Relaxed structures: Pnma PdSi(011) on I-4 Cu2ZnSnS4(100)

3 cells of PdSi(011) on 2 of Cu2ZnSnS4(100), with [100] along [010]; the film is strained by +2.1% and −3.6% in the plane and +0.9% along its normal. The learned potential PET-MAD placed the film on the substrate, for up to three pairs of terminations. DFT then relaxed up to 6 Å on each side of the interface, with the rest of the substrate held and the rest of the film rigid, and the same atoms of each slab alone.

The interface (36 Cu, 48 Pd, 72 S, 48 Si, 18 Sn and 18 Zn atoms), relaxed in r2SCAN+rVV10:
240
Lattice="5.3958 0 0 0 21.5378 0 0 0 50.4" pbc="T T F"
S 1.843 4.797 7.154
S 1.843 15.566 7.154
S 3.369 6.274 7.258
S 3.369 17.043 7.258
Sn 2.123 8.341 8.368
Sn 2.123 19.11 8.368
Zn 5.387 5.524 8.544
Zn 5.387 16.293 8.544
Cu 2.264 3.329 8.743
Cu 2.264 14.097 8.743
Cu 0.347 10.395 9.133
Cu 0.347 21.164 9.133
S 1.499 1.409 9.676
S 1.499 12.178 9.676
S 4.068 4.079 9.829
S 4.008 9.297 9.841
S 4.068 14.847 9.829
S 4.008 20.066 9.841
S 1.252 6.74 10.052
S 1.252 17.509 10.052
Cu 2.706 5.37 11.147
Zn 2.773 10.751 11.14
Cu 2.706 16.139 11.147
Zn 2.773 21.52 11.14
Sn 0.036 2.68 11.232
Sn 0.036 13.449 11.232
Cu 5.345 8.118 11.294
Cu 5.345 18.887 11.294
S 4.066 6.667 12.499
S 1.294 9.521 12.509
S 4.066 17.436 12.499
S 1.294 20.29 12.509
S 4.011 1.289 12.625
S 1.458 4.083 12.607
S 4.011 12.057 12.625
S 1.458 14.852 12.607
Cu 0 0 13.904
Cu 2.698 2.692 13.904
Zn 0 5.385 13.904
Sn 2.698 8.077 13.904
Cu 0 10.769 13.904
Cu 2.698 13.461 13.904
Zn 0 16.153 13.904
Sn 2.698 18.846 13.904
S 1.393 1.3 15.175
S 3.968 4.085 15.209
S 1.393 12.069 15.175
S 3.968 14.854 15.209
S 1.305 6.684 15.332
S 4.125 9.469 15.297
S 1.305 17.453 15.332
S 4.125 20.238 15.297
Zn 2.698 0 16.602
Sn 0 2.692 16.602
Cu 2.698 5.385 16.602
Cu 0 8.077 16.602
Zn 2.698 10.769 16.602
Sn 0 13.461 16.602
Cu 2.698 16.153 16.602
Cu 0 18.846 16.602
S 4.091 6.684 17.873
S 1.27 9.469 17.907
S 4.091 17.453 17.873
S 1.27 20.238 17.907
S 4.003 1.3 18.03
S 1.428 4.085 17.995
S 4.003 12.069 18.03
S 1.428 14.854 17.995
Cu 0 0 19.3
Cu 2.698 2.692 19.3
Zn 0 5.385 19.3
Sn 2.698 8.077 19.3
Cu 0 10.769 19.3
Cu 2.698 13.461 19.3
Zn 0 16.153 19.3
Sn 2.698 18.846 19.3
S 1.393 1.3 20.57
S 3.968 4.085 20.605
S 1.393 12.069 20.57
S 3.968 14.854 20.605
S 1.305 6.684 20.727
S 4.125 9.469 20.693
S 1.305 17.453 20.727
S 4.125 20.238 20.693
Zn 2.698 0 21.998
Sn 0 2.692 21.998
Cu 2.698 5.385 21.998
Cu 0 8.077 21.998
Zn 2.698 10.769 21.998
Sn 0 13.461 21.998
Cu 2.698 16.153 21.998
Cu 0 18.846 21.998
S 4.091 6.684 23.268
S 1.27 9.469 23.303
S 4.091 17.453 23.268
S 1.27 20.238 23.303
S 4.003 1.3 23.425
S 1.428 4.085 23.391
S 4.003 12.069 23.425
S 1.428 14.854 23.391
Cu 0 0 24.696
Cu 2.698 2.692 24.696
Zn 0 5.385 24.696
Sn 2.698 8.077 24.696
Cu 0 10.769 24.696
Cu 2.698 13.461 24.696
Zn 0 16.153 24.696
Sn 2.698 18.846 24.696
S 1.431 12.029 25.932
S 1.411 1.28 25.967
S 3.975 4.073 25.998
S 3.937 14.864 25.988
S 1.28 6.712 26.113
S 4.137 9.468 26.079
S 1.242 17.524 26.119
S 4.101 20.264 26.107
Cu 2.689 5.41 27.325
Sn 5.33 13.349 27.297
Cu 2.644 16.203 27.331
Sn 0.002 2.654 27.379
Cu 0.045 8.127 27.448
Zn 2.625 10.67 27.4
Zn 2.591 21.457 27.448
Cu 0.041 18.941 27.49
S 3.993 6.789 28.582
S 1.344 14.809 28.604
S 3.926 17.625 28.581
S 1.454 4.103 28.733
S 4.017 1.21 28.832
S 1.365 9.4 28.815
S 4.08 11.868 28.82
S 1.28 20.253 28.93
Cu 2.861 13.534 29.541
Zn 5.228 16.174 29.725
Cu 3.013 2.947 29.754
Zn 0.068 5.617 29.816
Cu 5.394 10.547 30.216
Cu 5.217 21.405 30.241
Sn 3.365 8.556 30.297
Sn 3.076 19.161 30.442
S 3.836 14.866 30.992
S 4.247 4.12 31.139
S 1.33 17.31 31.071
S 1.212 6.996 31.361
Si 4.881 0.103 32.473
Si 4.639 7.314 32.518
Si 0.176 10.796 32.49
Si 0.181 3.558 32.761
Si 4.798 14.416 32.802
Si 0.289 17.987 32.804
Pd 3.852 19.418 33.266
Pd 1.202 1.457 33.512
Pd 3.834 5.098 33.513
Pd 1.153 8.632 33.469
Pd 3.863 12.22 33.531
Pd 1.21 15.837 33.574
Pd 1.112 5.74 33.673
Pd 1.111 12.94 33.69
Pd 1.106 20.118 33.722
Pd 3.904 9.36 33.778
Pd 3.97 16.544 33.849
Pd 3.933 2.135 33.887
Si 2.056 10.795 34.282
Si 2.986 21.502 34.256
Si 2.117 3.619 34.418
Si 2.914 14.356 34.44
Si 2.916 7.215 34.482
Si 2.19 18.01 34.462
Si 4.81 19.998 35.509
Si 0.253 2.062 35.635
Si 4.867 5.645 35.571
Si 0.197 9.229 35.561
Si 4.865 12.79 35.599
Si 0.222 16.403 35.655
Pd 3.854 3.516 36.409
Pd 1.208 7.093 36.371
Pd 3.845 10.68 36.415
Pd 1.223 14.238 36.42
Pd 3.834 17.877 36.441
Pd 1.205 21.445 36.387
Pd 3.904 0.547 36.623
Pd 1.158 11.299 36.642
Pd 1.153 4.143 36.709
Pd 3.906 7.73 36.709
Pd 3.915 14.898 36.698
Pd 1.143 18.526 36.672
Si 2.15 1.992 37.482
Si 2.931 5.6 37.483
Si 2.131 9.192 37.482
Si 2.925 12.755 37.487
Si 2.127 16.367 37.485
Si 2.924 19.98 37.479
Si 0.253 0.385 38.6
Si 4.811 3.972 38.601
Si 0.253 7.564 38.6
Si 4.811 11.151 38.601
Si 0.253 14.743 38.6
Si 4.811 18.331 38.601
Pd 3.86 1.823 39.367
Pd 1.204 5.413 39.368
Pd 3.86 9.003 39.367
Pd 1.204 12.592 39.368
Pd 3.86 16.182 39.367
Pd 1.204 19.771 39.368
Pd 1.15 2.488 39.697
Pd 3.916 6.078 39.693
Pd 1.15 9.667 39.697
Pd 3.916 13.257 39.693
Pd 1.15 16.846 39.697
Pd 3.916 20.437 39.693
Si 2.13 0.329 40.475
Si 2.933 3.919 40.471
Si 2.13 7.508 40.475
Si 2.933 11.099 40.471
Si 2.13 14.687 40.475
Si 2.933 18.278 40.471
Si 4.832 2.373 41.644
Si 0.234 5.966 41.643
Si 4.832 9.552 41.644
Si 0.234 13.146 41.643
Si 4.832 16.731 41.644
Si 0.234 20.325 41.643
Pd 3.827 0.236 42.296
Pd 1.238 3.825 42.298
Pd 3.827 7.415 42.296
Pd 1.238 11.004 42.298
Pd 3.827 14.595 42.296
Pd 1.238 18.184 42.298
Pd 1.181 0.95 42.574
Pd 3.885 4.538 42.566
Pd 1.181 8.13 42.574
Pd 3.885 11.717 42.566
Pd 1.181 15.309 42.574
Pd 3.885 18.896 42.566
Si 2.993 2.369 43.318
Si 2.077 5.957 43.314
Si 2.993 9.548 43.318
Si 2.077 13.136 43.314
Si 2.993 16.727 43.318
Si 2.077 20.315 43.314

The strained slab of Pnma PdSi(011) alone (48 Pd and 48 Si atoms), relaxed in r2SCAN+rVV10:
96
Lattice="5.3958 0 0 0 21.5378 0 0 0 24" pbc="T T F"
Si 0.293 3.551 6.629
Si 4.778 7.14 6.628
Si 0.293 10.73 6.629
Si 4.778 14.32 6.628
Si 0.293 17.909 6.629
Si 4.778 21.499 6.628
Pd 1.189 1.387 7.463
Pd 3.882 4.977 7.463
Pd 1.189 8.566 7.463
Pd 3.882 12.156 7.463
Pd 1.189 15.745 7.463
Pd 3.882 19.335 7.463
Pd 3.941 2.116 7.699
Pd 1.13 5.706 7.699
Pd 3.941 9.296 7.699
Pd 1.13 12.885 7.699
Pd 3.941 16.475 7.699
Pd 1.13 20.064 7.699
Si 2.127 3.554 8.351
Si 2.944 7.144 8.351
Si 2.128 10.734 8.351
Si 2.944 14.323 8.351
Si 2.128 17.913 8.351
Si 2.944 21.503 8.351
Si 0.218 2.075 9.53
Si 4.854 5.665 9.53
Si 0.217 9.255 9.53
Si 4.854 12.844 9.53
Si 0.217 16.434 9.53
Si 4.854 20.023 9.53
Pd 3.849 3.522 10.332
Pd 1.223 7.112 10.332
Pd 3.849 10.701 10.332
Pd 1.223 14.291 10.332
Pd 3.849 17.881 10.332
Pd 1.223 21.47 10.332
Pd 3.915 0.565 10.65
Pd 1.157 4.154 10.651
Pd 3.915 7.744 10.65
Pd 1.157 11.334 10.65
Pd 3.915 14.924 10.65
Pd 1.157 18.513 10.651
Si 2.139 2.022 11.429
Si 2.933 5.612 11.428
Si 2.138 9.201 11.429
Si 2.933 12.791 11.428
Si 2.139 16.381 11.429
Si 2.933 19.97 11.428
Si 0.257 0.402 12.547
Si 4.815 3.989 12.548
Si 0.257 7.581 12.547
Si 4.815 11.169 12.548
Si 0.257 14.761 12.547
Si 4.815 18.348 12.548
Pd 3.864 1.841 13.315
Pd 1.209 5.43 13.315
Pd 3.864 9.02 13.315
Pd 1.209 12.609 13.315
Pd 3.864 16.199 13.315
Pd 1.209 19.789 13.315
Pd 1.154 2.505 13.644
Pd 3.92 6.095 13.64
Pd 1.154 9.684 13.644
Pd 3.92 13.275 13.64
Pd 1.154 16.864 13.644
Pd 3.92 20.454 13.64
Si 2.135 0.346 14.422
Si 2.938 3.937 14.418
Si 2.135 7.525 14.422
Si 2.938 11.116 14.418
Si 2.135 14.705 14.422
Si 2.938 18.295 14.418
Si 4.836 2.39 15.591
Si 0.238 5.984 15.59
Si 4.836 9.569 15.591
Si 0.238 13.163 15.59
Si 4.836 16.748 15.591
Si 0.238 20.342 15.59
Pd 3.831 0.253 16.243
Pd 1.242 3.842 16.245
Pd 3.831 7.433 16.243
Pd 1.242 11.022 16.245
Pd 3.831 14.612 16.243
Pd 1.242 18.201 16.245
Pd 1.185 0.968 16.521
Pd 3.889 4.555 16.513
Pd 1.185 8.147 16.521
Pd 3.889 11.734 16.513
Pd 1.185 15.326 16.521
Pd 3.889 18.914 16.513
Si 2.997 2.386 17.265
Si 2.081 5.974 17.261
Si 2.997 9.565 17.265
Si 2.081 13.153 17.261
Si 2.997 16.744 17.265
Si 2.081 20.333 17.261

The interface (36 Cu, 48 Pd, 72 S, 48 Si, 18 Sn and 18 Zn atoms), relaxed in r2SCAN+rVV10:
240
Lattice="5.3958 0 0 0 21.5378 0 0 0 50.4" pbc="T T F"
S 1.429 9.623 7.018
S 1.429 20.392 7.018
S 3.938 6.584 7.082
S 3.938 17.353 7.082
Sn 2.661 8.156 8.331
Sn 2.661 18.925 8.331
Cu 0.255 10.191 8.724
Cu 0.255 20.959 8.724
Zn 5.148 5.97 8.782
Zn 5.148 16.738 8.782
Cu 2.686 2.675 9.549
Cu 2.686 13.443 9.549
S 1.24 1.166 9.875
S 4.138 4.163 9.928
S 1.24 11.935 9.875
S 4.138 14.932 9.928
S 1.423 6.748 10.025
S 4.058 9.38 10.006
S 1.423 17.517 10.025
S 4.058 20.149 10.006
Cu 2.729 5.372 11.302
Cu 0.019 8.05 11.286
Zn 2.709 10.719 11.3
Cu 2.729 16.141 11.302
Cu 0.019 18.819 11.286
Zn 2.709 21.488 11.3
Sn 0.029 2.676 11.391
Sn 0.029 13.445 11.391
S 4.102 6.687 12.602
S 1.262 9.462 12.64
S 4.102 17.456 12.602
S 1.262 20.231 12.64
S 1.463 4.11 12.736
S 1.463 14.879 12.736
S 3.975 1.28 12.765
S 3.975 12.049 12.765
Cu 0 0 14.029
Cu 2.698 2.692 14.029
Zn 0 5.385 14.029
Sn 2.698 8.077 14.029
Cu 0 10.769 14.029
Cu 2.698 13.461 14.029
Zn 0 16.153 14.029
Sn 2.698 18.846 14.029
S 1.393 1.3 15.299
S 3.968 4.085 15.334
S 1.393 12.069 15.299
S 3.968 14.854 15.334
S 4.125 9.469 15.421
S 4.125 20.238 15.421
S 1.305 6.684 15.456
S 1.305 17.453 15.456
Zn 2.698 0 16.727
Sn 0 2.692 16.727
Cu 2.698 5.385 16.727
Cu 0 8.077 16.727
Zn 2.698 10.769 16.727
Sn 0 13.461 16.727
Cu 2.698 16.153 16.727
Cu 0 18.846 16.727
S 4.091 6.684 17.997
S 1.27 9.469 18.032
S 4.091 17.453 17.997
S 1.27 20.238 18.032
S 1.428 4.085 18.119
S 1.428 14.854 18.119
S 4.003 1.3 18.154
S 4.003 12.069 18.154
Cu 0 0 19.424
Cu 2.698 2.692 19.424
Zn 0 5.385 19.424
Sn 2.698 8.077 19.424
Cu 0 10.769 19.424
Cu 2.698 13.461 19.424
Zn 0 16.153 19.424
Sn 2.698 18.846 19.424
S 1.393 1.3 20.695
S 3.968 4.085 20.729
S 1.393 12.069 20.695
S 3.968 14.854 20.729
S 4.125 9.469 20.817
S 4.125 20.238 20.817
S 1.305 6.684 20.852
S 1.305 17.453 20.852
Zn 2.698 0 22.122
Sn 0 2.692 22.122
Cu 2.698 5.385 22.122
Cu 0 8.077 22.122
Zn 2.698 10.769 22.122
Sn 0 13.461 22.122
Cu 2.698 16.153 22.122
Cu 0 18.846 22.122
S 4.091 6.684 23.393
S 1.27 9.469 23.427
S 4.091 17.453 23.393
S 1.27 20.238 23.427
S 4.003 1.3 23.55
S 1.428 4.085 23.515
S 4.003 12.069 23.55
S 1.428 14.854 23.515
Cu 0 0 24.82
Cu 2.698 2.692 24.82
Zn 0 5.385 24.82
Sn 2.698 8.077 24.82
Cu 0 10.769 24.82
Cu 2.698 13.461 24.82
Zn 0 16.153 24.82
Sn 2.698 18.846 24.82
S 1.388 1.319 26.091
S 1.371 12.086 26.086
S 3.977 14.824 26.068
S 4.005 4.026 26.174
S 4.135 9.465 26.228
S 1.268 17.48 26.213
S 4.049 20.36 26.151
S 1.348 6.616 26.256
Cu 2.656 16.084 27.414
Cu 0.05 19.068 27.354
Cu 5.362 7.963 27.481
Zn 2.755 10.877 27.496
Sn 5.383 13.498 27.529
Zn 2.677 0.067 27.569
Sn 0.078 2.679 27.614
Cu 2.608 5.213 27.593
S 4.029 17.623 28.382
S 1.298 9.464 28.647
S 4.197 6.432 28.74
S 1.277 20.285 28.805
S 1.445 14.848 28.906
S 3.876 12.282 29.046
S 3.959 1.387 29.059
S 1.42 4.003 29.19
Cu 5.158 10.643 29.703
Zn 0.101 16.555 29.771
Sn 2.698 7.893 29.866
Cu 4.916 21.095 29.875
Sn 2.199 18.238 29.952
Cu 3.074 2.966 30.541
Zn 4.937 4.818 30.629
Cu 2.633 13.694 30.58
S 3.933 15.613 31.111
S 4.282 9.208 31.161
S 3.797 19.745 31.228
S 1.163 6.645 31.303
Si 3.21 2.107 32.659
Si 2.382 12.928 32.721
Si 2.401 5.78 32.901
Si 2.468 20.19 32.926
Si 3.293 16.438 32.962
Pd 4.206 4.316 33.114
Si 3.263 9.38 33.053
Pd 1.472 0.767 33.633
Pd 4.222 18.67 33.638
Pd 1.447 7.916 33.715
Pd 1.471 15.086 33.714
Pd 1.54 3.67 33.833
Pd 4.165 11.558 33.756
Pd 1.528 10.819 33.897
Pd 1.574 18.017 33.851
Pd 4.135 0.093 34.009
Pd 4.085 7.204 33.991
Pd 4.124 14.364 34.035
Si 5.076 2.284 34.415
Si 0.44 5.714 34.569
Si 5.143 9.387 34.629
Si 0.581 12.951 34.554
Si 5.175 16.55 34.573
Si 0.537 20.145 34.558
Si 3.254 3.755 35.578
Si 2.427 0.187 35.78
Si 2.421 7.332 35.806
Si 3.186 10.952 35.818
Si 2.455 14.501 35.787
Si 3.225 18.144 35.765
Pd 1.462 2.327 36.525
Pd 1.454 16.668 36.545
Pd 4.216 5.857 36.566
Pd 1.427 9.495 36.591
Pd 4.221 13.061 36.617
Pd 4.214 20.282 36.592
Pd 4.162 1.695 36.791
Pd 1.514 5.221 36.799
Pd 4.152 16.047 36.841
Pd 1.514 19.618 36.82
Pd 4.135 8.826 36.86
Pd 1.505 12.437 36.874
Si 0.532 0.244 37.633
Si 5.131 3.789 37.643
Si 0.526 7.357 37.646
Si 5.138 18.171 37.644
Si 5.125 10.967 37.669
Si 0.526 14.584 37.656
Si 2.407 1.837 38.765
Si 3.245 5.424 38.764
Si 2.407 9.016 38.765
Si 3.245 12.603 38.764
Si 2.407 16.195 38.765
Si 3.245 19.783 38.764
Pd 4.197 0.396 39.532
Pd 1.456 3.985 39.532
Pd 4.197 7.575 39.532
Pd 1.456 11.165 39.532
Pd 4.197 14.755 39.532
Pd 1.456 18.344 39.532
Pd 4.142 3.321 39.861
Pd 1.512 6.91 39.857
Pd 4.142 10.5 39.861
Pd 1.512 14.089 39.857
Pd 4.142 17.68 39.861
Pd 1.512 21.269 39.857
Si 0.53 1.889 40.635
Si 5.123 5.48 40.639
Si 0.53 9.069 40.635
Si 5.123 12.659 40.639
Si 0.53 16.248 40.635
Si 5.123 19.839 40.639
Si 2.429 3.436 41.808
Si 3.226 7.022 41.807
Si 2.429 10.616 41.808
Si 3.226 14.201 41.807
Si 2.429 17.795 41.808
Si 3.226 21.38 41.807
Pd 4.23 1.984 42.462
Pd 1.423 5.573 42.46
Pd 4.23 9.163 42.462
Pd 1.423 12.752 42.46
Pd 4.23 16.342 42.462
Pd 1.423 19.931 42.46
Pd 1.482 1.271 42.73
Pd 4.174 4.859 42.738
Pd 1.482 8.45 42.73
Pd 4.174 12.038 42.738
Pd 1.482 15.63 42.73
Pd 4.174 19.217 42.738
Si 0.589 3.44 43.482
Si 5.069 7.032 43.478
Si 0.589 10.62 43.482
Si 5.069 14.211 43.478
Si 0.589 17.799 43.482
Si 5.069 21.39 43.478
